Relaxed structures: Si0.21875Ge0.78125/Si0.09375Ge0.90625 on Si0.1875Ge0.8125(001)

Each layer is strained to the substrate's lattice, and an alloy is one quasirandom cell.

Bulk Si0.21875Ge0.78125, strained in its (001) plane (25 Ge and 7 Si atoms), relaxed in r2SCAN+rVV10:
32
Lattice="7.9323 0 0 0 7.9323 0 0 0 11.1769" pbc="T T T"
Ge 0.004 0.023 0.727
Ge 0.01 3.943 0.675
Ge 3.957 3.965 0.705
Si 3.962 0.001 0.753
Si 5.932 0.007 2.075
Ge 1.975 3.986 2.119
Ge 5.958 3.957 2.095
Si 2.001 7.915 2.096
Ge 5.972 1.946 3.493
Ge 1.96 1.952 3.487
Si 1.982 5.981 3.461
Ge 5.95 5.983 3.464
Si 0.005 1.967 4.877
Ge 3.962 1.971 4.884
Ge 0.03 5.967 4.856
Ge 3.936 5.963 4.862
Ge 0.004 3.943 6.245
Ge 0.032 0.024 6.281
Ge 3.936 0.001 6.311
Ge 3.961 3.966 6.275
Si 1.975 0.008 7.685
Ge 5.958 0.005 7.679
Ge 1.978 3.957 7.689
Ge 5.954 3.962 7.683
Ge 1.959 1.947 9.094
Ge 5.972 1.975 9.117
Ge 1.982 5.983 9.064
Ge 5.949 5.958 9.087
Ge 3.957 1.945 10.513
Si 0.009 1.969 10.491
Ge 0.005 5.962 10.484
Ge 3.961 5.987 10.507

A superlattice of the two layers (78 Ge and 18 Si atoms), relaxed in r2SCAN:
96
Lattice="7.9323 0 0 0 7.9323 0 0 0 33.6943" pbc="T T T"
Ge -0.001 -0.001 0.731
Si 3.966 0.007 0.737
Ge 0.005 3.965 0.671
Ge 3.961 3.958 0.668
Si 5.926 0.003 2.071
Ge 1.982 3.984 2.098
Ge 5.95 3.961 2.084
Si 2.005 7.918 2.084
Si 1.99 5.98 3.446
Ge 5.972 1.947 3.484
Ge 1.96 1.953 3.477
Ge 5.941 5.983 3.462
Ge 0.033 5.966 4.843
Si 0.005 1.968 4.87
Ge 3.961 1.971 4.878
Ge 3.932 5.963 4.863
Ge 0.006 3.944 6.239
Ge 0.033 0.024 6.276
Ge 3.934 0.003 6.311
Ge 3.961 3.965 6.274
Si 1.975 0.009 7.687
Ge 5.959 0.006 7.68
Ge 1.977 3.956 7.691
Ge 5.955 3.961 7.683
Ge 1.959 1.948 9.1
Ge 5.973 1.976 9.123
Ge 1.983 5.983 9.068
Ge 5.949 5.957 9.091
Ge 3.956 1.947 10.525
Si 0.009 1.97 10.498
Ge 0.005 5.962 10.49
Ge 3.961 5.985 10.517
Ge 0.005 0.023 11.911
Si 3.962 -0.001 11.939
Ge 0.011 3.942 11.861
Ge 3.956 3.966 11.906
Si 5.933 0.007 13.257
Ge 1.967 3.987 13.32
Ge 5.966 3.955 13.292
Si 2.001 7.913 13.283
Ge 1.956 1.943 14.681
Ge 5.977 1.936 14.686
Si 1.976 5.988 14.66
Ge 5.958 5.991 14.653
Ge 3.942 5.966 16.045
Si 0.005 1.934 16.085
Ge 3.962 1.967 16.072
Ge 0.026 5.999 16.071
Ge 0 3.938 17.422
Si 0.026 0.027 17.48
Ge 3.967 3.97 17.454
Ge 3.939 7.93 17.503
Si 1.952 0.006 18.855
Ge 5.981 0.026 18.869
Ge 5.957 3.941 18.872
Ge 1.975 3.962 18.856
Ge 1.97 5.977 20.246
Ge 1.977 1.957 20.254
Si 5.953 1.983 20.265
Ge 5.96 5.951 20.269
Ge 3.992 1.979 21.654
Ge 7.905 1.982 21.662
Ge 0.003 5.951 21.691
Ge 3.961 5.955 21.671
Ge 3.971 0.004 23.095
Ge 7.927 0.007 23.098
Ge 3.967 3.964 23.092
Ge 7.931 3.961 23.096
Ge 1.983 0.005 24.513
Ge 5.949 0 24.521
Ge 1.979 3.962 24.518
Ge 5.954 3.967 24.527
Ge 1.978 1.981 25.94
Ge 5.955 1.976 25.947
Ge 1.978 5.952 25.941
Ge 5.956 5.956 25.948
Ge 0.005 1.956 27.381
Ge 3.963 1.98 27.352
Ge 0 5.976 27.387
Ge 3.967 5.952 27.36
Si 0.021 0.004 28.784
Ge 3.943 0.005 28.783
Ge 3.972 3.961 28.771
Ge 7.927 3.962 28.785
Si 1.957 0 30.14
Ge 5.976 0.029 30.165
Ge 5.942 3.937 30.217
Ge 1.99 3.967 30.188
Ge 1.983 1.938 31.556
Si 5.948 1.963 31.59
Ge 1.985 5.995 31.559
Ge 5.945 5.968 31.584
Ge 3.983 1.932 32.981
Ge 7.914 1.964 32.966
Ge 0.003 5.966 32.981
Ge 3.961 5.999 33.008
